Relaxed surfaces of NiPtP4 (P-1)

Miller indices refer to the conventional cell with roughly a = 4.4 Å, b = 4.4 Å, c = 5.7 Å, alpha = 112.7°, beta = 112.7°, gamma = 81.6°. A slab's termination, or an adsorbate's site, needn't be the most stable one. Unless it was free, the lattice is the bulk crystal's, which may come from another functional.

A (110) slab (3 Ni, 12 P and 3 Pt atoms), relaxed in r2SCAN+D4:
18
Lattice="5.701 0 0 0.0081 5.7081 0 0 0 20.6825" pbc="T T F"
P 5.082 3.842 7.249
Ni 1.38 4.563 7.526
Pt 4.25 1.754 7.615
P 3.486 5.294 7.691
P 2.081 2.538 7.835
P 0.645 0.838 7.88
P 3.392 5.154 9.929
P 2.033 2.432 10.054
Pt 1.206 0.255 10.341
Ni 4.06 3.109 10.341
P 0.387 3.786 10.629
P 4.729 1.064 10.754
P 0.339 3.68 12.848
P 1.775 5.38 12.802
P 4.635 0.923 12.991
Pt 3.871 4.464 13.067
Ni 1.04 1.655 13.156
P 3.039 2.376 13.434

A (110) slab with CO added as an adsorbate (1 C, 6 Ni, 1 O, 24 P and 6 Pt atoms), relaxed in r2SCAN+D4 with the first 20 atoms held:
38
Lattice="-5.6929 5.7081 0 -5.7091 -5.7081 0 0 0 20.6825" pbc="T T F"
P -6.328 -1.866 5.999
P -6.32 3.842 5.999
Ni -10.03 -1.145 6.276
Ni -4.329 -1.145 6.276
Pt -7.16 -3.954 6.365
P -7.924 -0.414 6.441
P -2.223 -0.414 6.441
Pt -7.152 1.754 6.365
P -5.064 -4.87 6.63
P -3.628 -3.17 6.585
P -5.056 0.838 6.63
P -3.62 2.538 6.585
P -8.018 -0.554 8.679
P -2.317 -0.554 8.679
P -3.676 -3.276 8.804
P -3.668 2.432 8.804
Ni -7.35 -2.599 9.091
Pt -10.196 0.255 9.091
Pt -4.495 0.255 9.091
Ni -7.341 3.109 9.091
P -5.318 -1.919 9.404
P -5.312 3.784 9.394
P -6.669 -4.637 9.495
P -6.667 1.074 9.507
P -9.649 -0.224 11.543
P -3.946 -0.227 11.491
P -5.355 -1.942 11.64
P -5.371 3.748 11.62
P -6.789 1.037 11.741
P -1.042 0.981 11.736
Pt -1.851 -1.165 11.831
Pt -7.535 -1.139 11.809
P -2.656 2.47 11.924
Ni -4.676 -3.96 12.023
Ni -4.658 1.734 12.302
P -8.347 2.459 12.396
C -4.83 1.576 14.085
O -4.909 1.451 15.213

A (110) slab with CO added as an adsorbate (1 C, 6 Ni, 1 O, 24 P and 6 Pt atoms), relaxed in r2SCAN+D4 with the first 20 atoms held:
38
Lattice="-5.6929 5.7081 0 -5.7091 -5.7081 0 0 0 20.6825" pbc="T T F"
P -6.328 -1.866 5.999
P -6.32 3.842 5.999
Ni -10.03 -1.145 6.276
Ni -4.329 -1.145 6.276
Pt -7.16 -3.954 6.365
P -7.924 -0.414 6.441
P -2.223 -0.414 6.441
Pt -7.152 1.754 6.365
P -5.064 -4.87 6.63
P -3.628 -3.17 6.585
P -5.056 0.838 6.63
P -3.62 2.538 6.585
P -8.018 -0.554 8.679
P -2.317 -0.554 8.679
P -3.676 -3.276 8.804
P -3.668 2.432 8.804
Ni -7.35 -2.599 9.091
Pt -10.196 0.255 9.091
Pt -4.495 0.255 9.091
Ni -7.341 3.109 9.091
P -5.323 -1.921 9.364
P -5.317 3.779 9.395
P -6.691 -4.638 9.522
P -6.676 1.07 9.518
P -9.632 -0.377 11.514
P -5.382 -2 11.591
P -3.942 -0.273 11.551
P -5.369 3.677 11.638
P -1.113 0.963 11.749
Pt -1.846 -1.202 11.846
P -6.718 0.866 11.753
Ni -4.651 -4.068 11.913
Pt -7.549 -1.26 11.902
Ni -4.68 1.672 12.063
P -8.3 2.381 12.101
P -2.656 2.366 12.474
C -9.338 1.866 13.51
O -9.569 1.745 14.647

A (110) slab (6 Ni, 24 P and 6 Pt atoms), relaxed in r2SCAN+D4 with the first 20 atoms held:
36
Lattice="-5.6929 5.7081 0 -5.7091 -5.7081 0 0 0 20.6825" pbc="T T F"
P -6.328 -1.866 5.999
P -6.32 3.842 5.999
Ni -10.03 -1.145 6.276
Ni -4.329 -1.145 6.276
Pt -7.16 -3.954 6.365
P -7.924 -0.414 6.441
P -2.223 -0.414 6.441
Pt -7.152 1.754 6.365
P -5.064 -4.87 6.63
P -3.628 -3.17 6.585
P -5.056 0.838 6.63
P -3.62 2.538 6.585
P -8.018 -0.554 8.679
P -2.317 -0.554 8.679
P -3.676 -3.276 8.804
P -3.668 2.432 8.804
Ni -7.35 -2.599 9.091
Pt -10.196 0.255 9.091
Pt -4.495 0.255 9.091
Ni -7.341 3.109 9.091
P -5.322 -1.923 9.378
P -5.314 3.786 9.378
P -6.68 -4.644 9.505
P -6.673 1.064 9.503
P -5.37 -2.032 11.596
P -9.633 -0.334 11.554
P -3.934 -0.332 11.551
P -5.361 3.676 11.597
P -6.767 0.921 11.738
P -1.064 0.921 11.74
Pt -7.537 -1.247 11.818
Pt -1.837 -1.247 11.814
Ni -4.668 -4.058 11.894
Ni -4.659 1.651 11.897
P -8.362 2.371 12.182
P -2.661 2.371 12.182

A (110) slab (6 Ni, 24 P and 6 Pt atoms), relaxed in HSE06+D4 with the first 20 atoms held:
36
Lattice="-5.6929 5.7081 0 -5.7091 -5.7081 0 0 0 20.6825" pbc="T T F"
P -6.328 -1.866 5.999
P -6.32 3.842 5.999
Ni -10.03 -1.145 6.276
Ni -4.329 -1.145 6.276
Pt -7.16 -3.954 6.365
P -7.924 -0.414 6.441
P -2.223 -0.414 6.441
Pt -7.152 1.754 6.365
P -5.064 -4.87 6.63
P -3.628 -3.17 6.585
P -5.056 0.838 6.63
P -3.62 2.538 6.585
P -8.018 -0.554 8.679
P -2.317 -0.554 8.679
P -3.676 -3.276 8.804
P -3.668 2.432 8.804
Ni -7.35 -2.599 9.091
Pt -10.196 0.255 9.091
Pt -4.495 0.255 9.091
Ni -7.341 3.109 9.091
P -5.321 -1.918 9.338
P -5.313 3.79 9.338
P -6.673 -4.645 9.443
P -6.665 1.063 9.443
P -5.381 -1.985 11.546
P -9.653 -0.293 11.481
P -3.952 -0.293 11.481
P -5.373 3.723 11.546
Pt -7.548 -1.198 11.735
Pt -1.847 -1.198 11.735
P -6.771 0.955 11.679
P -1.07 0.955 11.679
Ni -4.687 -4.011 11.841
Ni -4.679 1.697 11.841
P -8.369 2.42 11.965
P -2.668 2.42 11.965

A (110) slab with CO added as an adsorbate (1 C, 6 Ni, 1 O, 24 P and 6 Pt atoms), relaxed in HSE06+D4 with the first 20 atoms held:
38
Lattice="-5.6929 5.7081 0 -5.7091 -5.7081 0 0 0 20.6825" pbc="T T F"
P -6.328 -1.866 5.999
P -6.32 3.842 5.999
Ni -10.03 -1.145 6.276
Ni -4.329 -1.145 6.276
Pt -7.16 -3.954 6.365
P -7.924 -0.414 6.441
P -2.223 -0.414 6.441
Pt -7.152 1.754 6.365
P -5.064 -4.87 6.63
P -3.628 -3.17 6.585
P -5.056 0.838 6.63
P -3.62 2.538 6.585
P -8.018 -0.554 8.679
P -2.317 -0.554 8.679
P -3.676 -3.276 8.804
P -3.668 2.432 8.804
Ni -7.35 -2.599 9.091
Pt -10.196 0.255 9.091
Pt -4.495 0.255 9.091
Ni -7.341 3.109 9.091
P -5.32 -1.919 9.332
P -5.312 3.78 9.365
P -6.687 -4.642 9.468
P -6.673 1.064 9.457
P -9.644 -0.372 11.448
P -5.384 -1.992 11.535
P -3.952 -0.265 11.495
P -5.378 3.69 11.592
P -6.73 0.868 11.665
P -1.119 0.966 11.674
Ni -4.663 -4.063 11.816
Pt -7.556 -1.253 11.789
Pt -1.854 -1.195 11.773
P -8.311 2.38 11.949
Ni -4.692 1.683 12.036
P -2.653 2.375 12.355
C -9.256 1.872 13.399
O -9.494 1.736 14.521
